Relaxed crystal structures

TbPtGe (Pnma), relaxed in r2SCAN:
{"group": "Pnma", "cell": {"a": 7.055, "b": 4.361, "c": 7.581}, "sites": [["Tb", "4c", 0.0033, 0.25, 0.2046], ["Pt", "4c", 0.2955, 0.25, 0.9164], ["Ge", "4c", 0.1895, 0.25, 0.5885]]}

TbNiSn (Pnma), relaxed in r2SCAN:
{"group": "Pnma", "cell": {"a": 7.163, "b": 4.457, "c": 7.626}, "sites": [["Tb", "4c", 0.0148, 0.25, 0.2019], ["Ni", "4c", 0.3019, 0.25, 0.9152], ["Sn", "4c", 0.189, 0.25, 0.5873]]}

NdNiGe (Pnma), relaxed in PBEsol:
{"group": "Pnma", "cell": {"a": 7.166, "b": 4.308, "c": 7.132}, "sites": [["Nd", "4c", 0.0166, 0.25, 0.1955], ["Ni", "4c", 0.3205, 0.25, 0.918], ["Ge", "4c", 0.1864, 0.25, 0.5917]]}

NdNiGe (I41md), relaxed in PBEsol:
{"group": "I4_1md", "cell": {"a": 4.101, "c": 13.96}, "sites": [["Nd", "4a", 0, 0, 0], ["Ni", "4a", 0, 0, 0.4117], ["Ge", "4a", 0, 0, 0.5807]]}

AcNiGe (I41md), relaxed in r2SCAN:
{"group": "I4_1md", "cell": {"a": 4.342, "c": 14.523}, "sites": [["Ac", "4a", 0, 0, 0], ["Ni", "4a", 0, 0, 0.4117], ["Ge", "4a", 0, 0, 0.5799]]}

TbNiGe (I41md), relaxed in r2SCAN:
{"group": "I4_1md", "cell": {"a": 4.029, "c": 13.891}, "sites": [["Tb", "4a", 0, 0, 0], ["Ni", "4a", 0, 0, 0.4135], ["Ge", "4a", 0, 0, 0.5815]]}

SmPtGe (I41md), relaxed in PBEsol:
{"group": "I4_1md", "cell": {"a": 4.125, "c": 14.884}, "sites": [["Sm", "4a", 0, 0, 0], ["Pt", "4a", 0, 0, 0.4161], ["Ge", "4a", 0, 0, 0.5802]]}

YNiGe (Pnma), relaxed in PBEsol:
{"group": "Pnma", "cell": {"a": 6.847, "b": 4.182, "c": 7.192}, "sites": [["Y", "4c", 0.0083, 0.25, 0.2046], ["Ni", "4c", 0.3092, 0.25, 0.918], ["Ge", "4c", 0.1944, 0.25, 0.5889]]}

TbPtSn (P-62m), relaxed in PBEsol:
{"group": "P-62m", "cell": {"a": 7.43, "c": 3.987}, "sites": [["Tb", "3g", 0.5931, 0, 0.5], ["Sn", "3f", 0.2581, 0, 0], ["Pt", "2c", "1/3", "2/3", 0], ["Pt", "1b", 0, 0, 0.5]]}
